Relaxed crystal structures

SrCaSi (F-43m), relaxed in LAK:
{"group": "F-43m", "cell": {"a": 7.41}, "sites": [["Si", "4a", 0, 0, 0], ["Ca", "4c", 0.25, 0.25, 0.25], ["Sr", "4d", 0.75, 0.75, 0.75]]}

CsCaP (P4/nmm), relaxed in LAK:
{"group": "P4/nmm", "origin": 2, "cell": {"a": 5.075, "c": 8.158}, "sites": [["Ca", "2a", 0.75, 0.25, 0], ["P", "2c", 0.25, 0.25, 0.1726], ["Cs", "2c", 0.25, 0.25, 0.625]]}

NaCaP (P-62m), relaxed in LAK:
{"group": "P-62m", "cell": {"a": 7.37, "c": 4.291}, "sites": [["Na", "3f", 0.2444, 0, 0], ["Ca", "3g", 0.5877, 0, 0.5], ["P", "1b", 0, 0, 0.5], ["P", "2c", "1/3", "2/3", 0]]}

SrCaSi (P-62m), relaxed in LAK:
{"group": "P-62m", "cell": {"a": 8.071, "c": 4.847}, "sites": [["Ca", "3f", 0.2565, 0, 0], ["Sr", "3g", 0.5809, 0, 0.5], ["Si", "1b", 0, 0, 0.5], ["Si", "2c", "1/3", "2/3", 0]]}

NaCaP (P-62m), relaxed in LAK:
{"group": "P-62m", "cell": {"a": 7.54, "c": 4.458}, "sites": [["Ca", "3f", 0.2715, 0, 0], ["Na", "3g", 0.5907, 0, 0.5], ["P", "1b", 0, 0, 0.5], ["P", "2c", "1/3", "2/3", 0]]}

LiCaP (Imm2), relaxed in LAK:
{"group": "Imm2", "cell": {"a": 4.178, "b": 4.153, "c": 33.573}, "sites": [["P", "2a", 0, 0, 0], ["P", "2a", 0, 0, 0.6024], ["P", "2a", 0, 0, 0.2089], ["P", "2a", 0, 0, 0.8004], ["P", "2a", 0, 0, 0.4075], ["Ca", "2a", 0, 0, 0.514], ["Ca", "2a", 0, 0, 0.1206], ["Ca", "2a", 0, 0, 0.6884], ["Ca", "2a", 0, 0, 0.319], ["Ca", "2a", 0, 0, 0.887], ["Li", "2b", 0, 0.5, 0.0627], ["Li", "2b", 0, 0.5, 0.2539], ["Li", "2b", 0, 0.5, 0.7539], ["Li", "2b", 0, 0.5, 0.4523], ["Li", "2b", 0, 0.5, 0.9523]]}

LiCaP (Pm), relaxed in LAK:
{"group": "Pm", "cell": {"a": 12.476, "b": 8.329, "c": 13.467, "beta": 89.96}, "sites": [["Li", "1a", 0.25, 0, 0], ["Li", "1a", 0.5848, 0, -0.0004], ["Li", "1a", 0.9159, 0, -0.0002], ["Ca", "1a", 0.2394, 0, 0.488], ["Li", "1a", 0.5851, 0, 0.4994], ["Li", "1a", 0.9254, 0, 0.4936], ["P", "1a", 0.0817, 0, 0.1131], ["P", "1a", 0.4181, 0, 0.1136], ["P", "1a", 0.7507, 0, 0.1149], ["P", "1a", 0.0793, 0, 0.6248], ["P", "1a", 0.4179, 0, 0.6164], ["P", "1a", 0.751, 0, 0.6151], ["Li", "1a", 0.0415, 0, 0.3091], ["Ca", "1a", 0.429, 0, 0.3268], ["Ca", "1a", 0.7531, 0, 0.3337], ["Ca", "1a", 0.083, 0, 0.8396], ["Ca", "1a", 0.4177, 0, 0.8365], ["Ca", "1a", 0.7511, 0, 0.8346], ["Li", "1b", 0.2506, 0.5, 0.0019], ["Li", "1b", 0.5851, 0.5, -0.0008], ["Li", "1b", 0.9159, 0.5, -0.0002], ["Li", "1b", 0.2557, 0.5, 0.4993], ["Li", "1b", 0.5872, 0.5, 0.4988], ["Li", "1b", 0.9185, 0.5, 0.4987], ["P", "1b", 0.0837, 0.5, 0.1132], ["P", "1b", 0.4184, 0.5, 0.1117], ["P", "1b", 0.7513, 0.5, 0.114], ["P", "1b", 0.0845, 0.5, 0.6165], ["P", "1b", 0.42, 0.5, 0.6201], ["P", "1b", 0.7519, 0.5, 0.6155], ["Ca", "1b", 0.0856, 0.5, 0.3292], ["Ca", "1b", 0.4224, 0.5, 0.3274], ["Ca", "1b", 0.7536, 0.5, 0.3329], ["Ca", "1b", 0.0821, 0.5, 0.838], ["Ca", "1b", 0.4196, 0.5, 0.8398], ["Ca", "1b", 0.7511, 0.5, 0.8355], ["Li", "2c", 0.0792, 0.2573, 0.4934], ["Li", "2c", 0.4222, 0.2582, 0.499], ["Li", "2c", 0.7532, 0.2485, 0.4991], ["Li", "2c", 0.084, 0.25, 0.0002], ["Li", "2c", 0.4169, 0.2487, 0.0013], ["Li", "2c", 0.7516, 0.2487, -0.0007], ["P", "2c", 0.2586, 0.2665, 0.3787], ["P", "2c", 0.5871, 0.2501, 0.3827], ["P", "2c", 0.9186, 0.2503, 0.3815], ["P", "2c", 0.2509, 0.2503, 0.8861], ["P", "2c", 0.5849, 0.2491, 0.8848], ["P", "2c", 0.9167, 0.2506, 0.8846], ["Ca", "2c", 0.2472, 0.244, 0.1663], ["Ca", "2c", 0.5864, 0.2518, 0.1621], ["Ca", "2c", 0.9186, 0.2496, 0.1637], ["Ca", "2c", 0.2507, 0.2598, 0.6722], ["Ca", "2c", 0.5863, 0.2506, 0.6664], ["Ca", "2c", 0.9166, 0.2497, 0.6661]]}
